Relaxed structures: Fm-3m Ca(100) on P2/c InNbO4(110)

8 cells of Ca(100) on 3 of InNbO4(110), with [011] along [1-10]; the film is strained by −1.6% and −4.1% in the plane and +3.5% along its normal. The learned potential PET-MAD placed the film on the substrate, for up to three pairs of terminations. DFT then relaxed up to 6 Å on each side of the interface, with the rest of the substrate held and the rest of the film rigid, and the same atoms of each slab alone.

The interface (Ca40In30Nb30O120), relaxed in r2SCAN+rVV10:
220
Lattice="-0.0866 7.5468 0 -15.4389 0 0 0 0 44.8" pbc="T T F"
O -14.157 1.048 6.762
O -9.011 1.048 6.762
O -3.864 1.048 6.762
O -13.682 4.556 6.82
O -8.536 4.556 6.82
O -3.389 4.556 6.82
In -13.899 6.582 7.392
In -8.753 6.582 7.392
In -3.607 6.582 7.392
Nb -14.167 2.817 7.472
Nb -9.021 2.817 7.472
Nb -3.875 2.817 7.472
O -10.737 3.191 7.875
O -5.59 3.191 7.875
O -0.444 3.191 7.875
O -12.041 7.212 8.015
O -6.895 7.212 8.015
O -1.748 7.212 8.015
O -13.293 2.551 9.104
O -8.146 2.551 9.104
O -3 2.551 9.104
O -14.914 6.237 9.194
O -9.767 6.237 9.194
O -4.621 6.237 9.194
Nb -11.437 7.186 9.737
Nb -6.291 7.186 9.737
Nb -1.145 7.186 9.737
In -11.458 3.42 9.812
In -6.312 3.42 9.812
In -1.166 3.42 9.812
O -10.622 1.367 9.994
O -5.476 1.367 9.994
O -0.329 1.367 9.994
O -12.386 5.285 10.019
O -7.24 5.285 10.019
O -2.094 5.285 10.019
O -12.998 0.002 10.808
O -7.852 0.002 10.808
O -2.705 0.002 10.808
O -14.811 3.933 10.875
O -9.665 3.933 10.875
O -4.519 3.933 10.875
In -14.01 1.82 11.1
In -8.863 1.82 11.1
In -3.717 1.82 11.1
Nb -14.018 5.631 11.085
Nb -8.872 5.631 11.085
Nb -3.726 5.631 11.085
O -10.49 6.615 11.604
O -5.344 6.615 11.604
O -0.197 6.615 11.604
O -12.247 2.847 11.768
O -7.101 2.847 11.768
O -1.954 2.847 11.768
O -13.266 5.521 12.807
O -8.119 5.521 12.807
O -2.973 5.521 12.807
O -14.976 1.754 12.96
O -9.83 1.754 12.96
O -4.684 1.754 12.96
Nb -11.449 2.767 13.476
Nb -6.303 2.767 13.476
Nb -1.157 2.767 13.476
In -11.493 6.555 13.463
In -6.346 6.555 13.463
In -1.2 6.555 13.463
O -12.403 0.854 13.715
O -7.257 0.854 13.715
O -2.11 0.854 13.715
O -10.693 4.478 13.682
O -5.546 4.478 13.682
O -0.4 4.478 13.682
O -13.069 3.097 14.563
O -7.922 3.097 14.563
O -2.776 3.097 14.563
O -14.866 7.02 14.596
O -9.719 7.02 14.596
O -4.573 7.02 14.596
Nb -14.022 1.184 14.802
Nb -8.876 1.184 14.802
Nb -3.73 1.184 14.802
In -14.066 4.943 14.815
In -8.919 4.943 14.815
In -3.773 4.943 14.815
O -10.495 2.197 15.317
O -5.349 2.197 15.317
O -0.203 2.197 15.317
O -12.293 5.977 15.47
O -7.146 5.977 15.47
O -2 5.977 15.47
O -13.266 1.089 16.523
O -8.119 1.089 16.523
O -2.973 1.089 16.523
O -15.063 4.869 16.676
O -9.916 4.869 16.676
O -4.77 4.869 16.676
In -11.493 2.123 17.178
In -6.346 2.123 17.178
In -1.2 2.123 17.178
Nb -11.536 5.882 17.191
Nb -6.39 5.882 17.191
Nb -1.243 5.882 17.191
O -10.693 0.046 17.397
O -5.546 0.046 17.397
O -0.4 0.046 17.397
O -12.49 3.969 17.43
O -7.343 3.969 17.43
O -2.197 3.969 17.43
O -14.866 2.589 18.311
O -9.719 2.589 18.311
O -4.573 2.589 18.311
O -13.155 6.212 18.278
O -8.009 6.212 18.278
O -2.863 6.212 18.278
In -14.066 0.511 18.53
In -8.919 0.511 18.53
In -3.773 0.511 18.53
Nb -14.109 4.299 18.518
Nb -8.963 4.299 18.518
Nb -3.816 4.299 18.518
O -10.582 5.312 19.033
O -5.436 5.312 19.033
O -0.289 5.312 19.033
O -12.293 1.545 19.186
O -7.146 1.545 19.186
O -2 1.545 19.186
O -13.379 4.196 20.243
O -8.267 4.21 20.253
O -3.138 4.22 20.266
O -15.053 0.368 20.385
O -9.903 0.389 20.395
O -4.74 0.426 20.415
In -11.588 5.23 20.832
In -6.459 5.242 20.842
In -1.341 5.218 20.837
Nb -11.49 1.42 20.892
Nb -6.317 1.449 20.884
Nb -1.196 1.395 20.881
O -0.473 3.149 21.097
O -10.767 3.163 21.102
O -5.638 3.211 21.099
O -12.579 7.085 21.11
O -7.446 7.12 21.104
O -2.295 7.104 21.174
O -13.045 1.737 22.11
O -7.873 1.772 22.177
O -2.676 1.786 22.219
In -14.141 3.537 22.198
O -10.015 5.741 22.237
In -9.041 3.571 22.28
O -15.129 5.675 22.25
O -4.946 5.832 22.349
Nb -14.116 7.364 22.312
Nb -9 7.389 22.277
In -3.954 3.563 22.433
Nb -3.832 7.44 22.404
O -0.089 0.957 22.739
O -10.394 1.013 22.756
O -5.222 1.129 22.773
O -12.453 4.674 22.756
O -7.376 4.735 22.764
O -2.172 4.723 22.79
O -13.19 7.097 23.907
O -8.046 7.118 23.887
O -2.989 7.215 24.018
O -14.972 3.675 24.213
Nb -0.925 4.974 24.181
Nb -6.3 5.415 24.194
O -10 3.91 24.29
Nb -11.411 5.175 24.252
In -6.622 1.433 24.407
In -1.415 1.435 24.353
O -4.993 4.07 24.399
In -11.489 1.234 24.653
O -10.681 6.75 24.944
O -0.383 6.578 24.972
O -5.681 6.971 25.081
O -2.067 4.584 25.592
O -12.541 4.805 25.666
O -7.344 4.805 25.707
Ca -8.787 6.728 26.047
Ca -13.77 3.046 26.118
Ca -8.932 3.195 26.147
Ca -13.852 6.714 26.075
Ca -2.242 6.725 26.354
Ca -5.467 3.632 26.585
Ca -1.929 3.004 27.07
Ca -5.524 7.492 27.166
Ca -11.375 1.197 29.201
Ca -11.402 4.969 29.348
Ca -15.184 1.22 29.526
Ca -7.652 1.468 29.644
Ca -15.277 5.019 29.611
Ca -7.608 5.224 29.635
Ca -3.669 1.424 29.848
Ca -3.739 5.196 29.772
Ca -13.355 3.239 32.53
Ca -9.495 3.239 32.53
Ca -5.635 3.239 32.53
Ca -1.775 3.239 32.53
Ca -13.398 7.012 32.53
Ca -9.538 7.012 32.53
Ca -5.678 7.012 32.53
Ca -1.819 7.012 32.53
Ca -15.265 1.349 35.395
Ca -11.405 1.349 35.395
Ca -7.545 1.349 35.395
Ca -3.686 1.349 35.395
Ca -15.308 5.123 35.395
Ca -11.448 5.123 35.395
Ca -7.589 5.123 35.395
Ca -3.729 5.123 35.395
Ca -13.357 3.234 38.199
Ca -9.497 3.234 38.199
Ca -5.637 3.234 38.199
Ca -1.778 3.234 38.199
Ca -13.4 7.007 38.199
Ca -9.54 7.007 38.199
Ca -5.681 7.007 38.199
Ca -1.821 7.007 38.199

The strained slab of Fm-3m Ca(100) alone (Ca40), relaxed in r2SCAN+rVV10:
40
Lattice="-0.0866 7.5468 0 -15.4389 0 0 0 0 25.6" pbc="T T F"
Ca -13.325 3.271 7.146
Ca -9.465 3.271 7.146
Ca -5.605 3.271 7.146
Ca -1.746 3.271 7.146
Ca -13.368 7.044 7.146
Ca -9.508 7.044 7.146
Ca -5.649 7.044 7.146
Ca -1.789 7.044 7.146
Ca -15.233 1.388 9.93
Ca -11.373 1.388 9.93
Ca -7.513 1.388 9.93
Ca -3.654 1.388 9.93
Ca -15.276 5.161 9.93
Ca -11.416 5.161 9.93
Ca -7.557 5.161 9.93
Ca -3.697 5.161 9.93
Ca -13.321 3.277 12.785
Ca -9.462 3.277 12.785
Ca -5.602 3.277 12.785
Ca -1.742 3.277 12.785
Ca -13.365 7.051 12.785
Ca -9.505 7.051 12.785
Ca -5.645 7.051 12.785
Ca -1.785 7.051 12.785
Ca -15.231 1.388 15.649
Ca -11.372 1.388 15.649
Ca -7.512 1.388 15.649
Ca -3.652 1.388 15.649
Ca -15.275 5.161 15.649
Ca -11.415 5.161 15.649
Ca -7.555 5.161 15.649
Ca -3.696 5.161 15.649
Ca -13.324 3.272 18.454
Ca -9.464 3.272 18.454
Ca -5.604 3.272 18.454
Ca -1.744 3.272 18.454
Ca -13.367 7.045 18.454
Ca -9.507 7.045 18.454
Ca -5.647 7.045 18.454
Ca -1.788 7.045 18.454
